Relaxed crystal structures

CaZnAs4 (I41/a), relaxed in r2SCAN:
{"group": "I4_1/a", "origin": 2, "cell": {"a": 9.157, "c": 7.014}, "sites": [["Zn", "4a", 0, 0.25, 0.125], ["Ca", "4b", 0, 0.25, 0.625], ["As", "16f", 0.1238, 0.4596, 0.2812]]}

CaPdF4 (I41/a), relaxed in r2SCAN:
{"group": "I4_1/a", "origin": 2, "cell": {"a": 5.648, "c": 9.785}, "sites": [["Pd", "4a", 0, 0.25, 0.125], ["Ca", "4b", 0, 0.25, 0.625], ["F", "16f", 0.1442, 0.0695, 0.8429]]}

NaAuF4 (I41/a), relaxed in r2SCAN:
{"group": "I4_1/a", "origin": 2, "cell": {"a": 5.659, "c": 10.626}, "sites": [["Au", "4a", 0, 0.25, 0.125], ["Na", "4b", 0, 0.25, 0.625], ["F", "16f", 0.1499, 0.0569, 0.8697]]}
